Relaxed structures: CoPd2

Films of CoPd2 were cut with (001), (010) or (110) faces. Each has the bulk's composition, and bare surfaces. Indices refer to the conventional cell of the ordered crystal (Immm). On the cubic axes of the simpler crystal in which Co and Pd aren't told apart, (001) is of the type {110}, (010) is of the type {100} and (110) is of the type {111}. The in-plane lattice was held at the bulk's, and all atoms relaxed.

CoPd2 (Immm), spin-polarized, relaxed in r2SCAN (VASP):
{"group": "Immm", "cell": {"a": 2.705, "b": 3.751, "c": 8.228}, "sites": [["Co", "2a", 0, 0, 0], ["Pd", "4i", 0, 0, 0.339]]}

The (001) surface of CoPd2 (Immm), 12.1 Å film, spin-polarized, relaxed in r2SCAN (VASP):
9
Lattice="3.7507 0 0 0 2.7054 0 0 0 23.6984" pbc="T T F"
Pd 0 0 6.417
Co 1.875 1.353 7.741
Pd 0 0 9.049
Pd 1.875 1.353 10.528
Co 0 0 11.849
Pd 1.875 1.353 13.17
Pd 0 0 14.65
Co 1.875 1.353 15.958
Pd 0 0 17.282

The (010) surface of CoPd2 (Immm), 9.2 Å film, spin-polarized, relaxed in r2SCAN (VASP):
15
Lattice="8.2298 0 0 0 2.7054 0 0 0 20.3938" pbc="T T F"
Pd 1.363 1.353 6.419
Pd 6.867 1.353 6.419
Co 4.115 1.353 6.629
Co 0 0 8.221
Pd 2.756 0 8.346
Pd 5.474 0 8.346
Pd 1.298 1.353 10.197
Co 4.115 1.353 10.197
Pd 6.932 1.353 10.197
Pd 2.756 0 12.048
Pd 5.474 0 12.048
Co 0 0 12.172
Co 4.115 1.353 13.765
Pd 1.363 1.353 13.975
Pd 6.867 1.353 13.975

The (010) surface of CoPd2 (Immm), 9.2 Å film, spin-polarized, relaxed in PBEsol (VASP):
15
Lattice="8.0845 0 0 0 2.6826 0 0 0 20.3938" pbc="T T F"
Pd 1.353 1.341 6.487
Pd 6.731 1.341 6.487
Co 4.042 1.341 6.649
Co 0 0 8.279
Pd 2.719 0 8.361
Pd 5.366 0 8.361
Pd 1.287 1.341 10.197
Co 4.042 1.341 10.197
Pd 6.798 1.341 10.197
Pd 2.719 0 12.033
Pd 5.366 0 12.033
Co 0 0 12.115
Co 4.042 1.341 13.745
Pd 1.353 1.341 13.907
Pd 6.731 1.341 13.907

The (110) surface of CoPd2 (Immm), 10.9 Å film, spin-polarized, relaxed in PBEsol (VASP):
15
Lattice="4.6428 0 0 -2.2468 3.9768 0 0 0 21.6849" pbc="T T F"
Pd 1.486 0.063 6.476
Pd 1.575 2.736 6.476
Co -0.825 1.461 6.664
Co -1.551 2.745 8.624
Pd 3.071 0.102 8.681
Pd 0.723 1.399 8.681
Co -0.078 0.138 10.842
Pd 2.309 1.487 10.842
Pd -0.069 2.767 10.842
Pd 1.415 0.174 13.004
Pd 1.516 2.854 13.004
Co -0.852 1.509 13.061
Co -1.578 2.793 15.021
Pd 3 0.214 15.208
Pd 0.664 1.517 15.208
